Relaxed surfaces of PbSrLuTaO6 (P21)

Miller indices refer to the conventional cell with roughly a = 5.8 Å, b = 5.9 Å, c = 8.2 Å, beta = 90.2°. A slab's termination, or an adsorbate's site, needn't be the most stable one. Unless it was free, the lattice is the bulk crystal's, which may come from another functional.

A (001) slab (4 Lu, 24 O, 4 Pb, 4 Sr and 4 Ta atoms), relaxed in r2SCAN with the first 18 atoms held:
40
Lattice="5.8403 0 0 0 5.8516 0 0 0 30.1369" pbc="T T F"
O 0.132 3.812 11.868
Sr 2.758 4.243 11.946
Sr 5.678 1.305 11.952
O 3.052 1.737 12.029
O 4.203 5.633 13.595
O 1.423 0.065 13.662
Ta 2.913 1.267 13.933
Lu 5.801 4.245 14.017
O 4.589 2.47 14.189
O 1.775 2.887 14.215
O 3.121 0.997 15.922
Pb 5.581 1.377 16.024
Pb 2.661 4.071 16.096
O 0.201 4.45 16.197
O 4.696 2.561 17.905
O 1.669 2.978 17.93
Lu 2.881 1.203 18.103
Ta 5.834 4.18 18.186
Pb 2.354 4.337 7.643
Pb 5.276 1.191 7.656
O 3.158 0.598 7.867
O 0.172 4.894 8.039
O 4.85 2.557 9.583
O 1.795 3.237 9.594
Lu 2.855 1.329 9.888
Ta 5.83 4.296 9.973
O 4.342 5.441 10.309
O 1.27 5.807 10.381
O 4.35 5.386 18.443
O 1.295 5.65 18.575
O 0.033 3.73 20.135
O 3.061 1.63 20.204
Sr 5.785 1.177 20.329
Sr 2.812 4.193 20.266
O 4.266 5.611 21.891
O 1.526 5.69 21.935
Ta 2.938 1.273 22.023
Lu 5.818 4.089 22.22
O 1.566 2.586 22.298
O 4.357 2.477 22.495

A (001) slab (8 Lu, 48 O, 8 Pb, 8 Sr and 8 Ta atoms), relaxed in r2SCAN with the first 32 atoms held:
80
Lattice="5.8403 0 0 0 11.7032 0 0 0 31.9158" pbc="T T F"
O 4.203 5.734 13.493
O 4.203 11.585 13.493
O 1.423 0.166 13.56
O 1.423 6.017 13.56
Ta 2.913 1.369 13.831
Ta 2.913 7.22 13.831
Lu 5.801 4.346 13.915
Lu 5.801 10.197 13.915
O 4.589 2.571 14.088
O 1.775 2.988 14.113
O 4.589 8.422 14.088
O 1.775 8.839 14.113
O 3.121 1.098 15.82
O 3.121 6.95 15.82
Pb 5.581 1.478 15.922
Pb 5.581 7.329 15.922
Pb 2.661 4.172 15.994
Pb 2.661 10.023 15.994
O 0.201 4.551 16.096
O 0.201 10.403 16.096
O 4.696 2.662 17.803
O 1.669 3.079 17.828
O 4.696 8.513 17.803
O 1.669 8.93 17.828
Lu 2.881 1.304 18.001
Lu 2.881 7.155 18.001
Ta 5.834 4.281 18.085
Ta 5.834 10.133 18.085
O 4.343 5.484 18.356
O 1.283 5.767 18.422
O 4.343 11.335 18.356
O 1.283 11.619 18.422
Pb 0.286 8.216 7.816
O 0.042 4.61 7.922
Pb 2.219 4.625 7.979
O 5.809 10.365 7.974
O 1.693 3.121 9.501
O 4.77 8.49 9.59
O 1.581 8.877 9.561
O 4.618 2.721 9.755
Ta 5.679 4.269 9.786
Lu 2.912 1.391 9.853
O 1.461 5.792 9.919
Lu 2.991 7.346 9.889
Ta 5.825 10.367 9.863
O 4.354 5.585 10.195
O 1.298 0.01 10.26
O 4.314 11.454 10.271
O 0.24 3.973 11.751
Sr 2.73 4.348 11.799
Sr 5.778 7.255 11.767
O 0.139 9.728 11.779
Sr 5.701 1.451 11.869
O 2.975 1.824 11.911
O 3.011 7.704 11.916
Sr 2.737 10.217 11.872
O 0.055 3.825 20.004
Sr 2.781 4.198 20.047
Sr 5.657 7.136 20.044
O 0.091 9.649 19.999
Sr 5.65 1.301 20.117
O 3.059 7.625 20.137
Sr 2.858 10.097 20.148
O 3.16 1.677 20.165
O 1.394 5.899 21.645
O 1.434 0.065 21.72
O 4.219 5.64 21.656
Lu 0.071 10.007 22.027
O 4.381 11.561 21.997
Ta 2.759 1.38 22.13
Lu 5.833 4.258 22.062
Ta 2.905 6.985 22.053
O 1.698 2.929 22.16
O 1.85 8.863 22.326
O 4.613 2.529 22.415
O 4.501 8.476 22.354
Pb 5.139 1.024 23.937
O 2.889 6.987 23.942
O 2.962 1.039 23.994
Pb 3.206 9.137 24.1
